Relaxed point defects in Mo (Im-3m)

Each is one defect in a periodic cell, named by the atoms that it adds and removes. Nearby atoms may have rearranged, and its site needn't be the most stable one. Unless it was free, the lattice is the bulk crystal's, which may come from another functional.

Sc in place of one Mo atom (Mo53Sc), relaxed in LDA:
54
Lattice="0 0 -9.3343 0 9.3343 0 9.3343 0 0" pbc="T T T"
Mo 1.58 1.58 -7.754
Mo 4.667 1.555 -7.78
Mo 7.754 1.58 -7.754
Mo 1.555 4.667 -7.78
Mo 4.667 4.667 -7.783
Mo 7.78 4.667 -7.78
Mo 1.58 7.754 -7.754
Mo 4.667 7.78 -7.78
Mo 7.754 7.754 -7.754
Mo 0 0 -6.226
Mo 3.115 0 -6.219
Mo 6.219 0 -6.219
Mo 0 3.115 -6.219
Mo 3.109 3.109 -6.225
Mo 6.225 3.109 -6.225
Mo 0 6.219 -6.219
Mo 3.109 6.225 -6.225
Mo 6.225 6.225 -6.225
Mo 1.555 1.555 -4.667
Mo 4.667 1.551 -4.667
Mo 7.78 1.555 -4.667
Mo 1.551 4.667 -4.667
Mo 4.667 4.667 -4.667
Mo 7.783 4.667 -4.667
Mo 1.555 7.78 -4.667
Mo 4.667 7.783 -4.667
Mo 7.78 7.78 -4.667
Mo 0 0 -3.109
Mo 3.115 0 -3.115
Mo 6.219 0 -3.115
Mo 0 3.115 -3.115
Mo 3.109 3.109 -3.109
Mo 6.225 3.109 -3.109
Mo 0 6.219 -3.115
Mo 3.109 6.225 -3.109
Mo 6.225 6.225 -3.109
Mo 1.58 1.58 -1.58
Mo 4.667 1.555 -1.555
Mo 7.754 1.58 -1.58
Mo 1.555 4.667 -1.555
Mo 4.667 4.667 -1.551
Mo 7.78 4.667 -1.555
Mo 1.58 7.754 -1.58
Mo 4.667 7.78 -1.555
Mo 7.754 7.754 -1.58
Sc 0 0 0
Mo 3.109 0 0
Mo 6.226 0 0
Mo 0 3.109 0
Mo 3.115 3.115 0
Mo 6.219 3.115 0
Mo 0 6.226 0
Mo 3.115 6.219 0
Mo 6.219 6.219 0
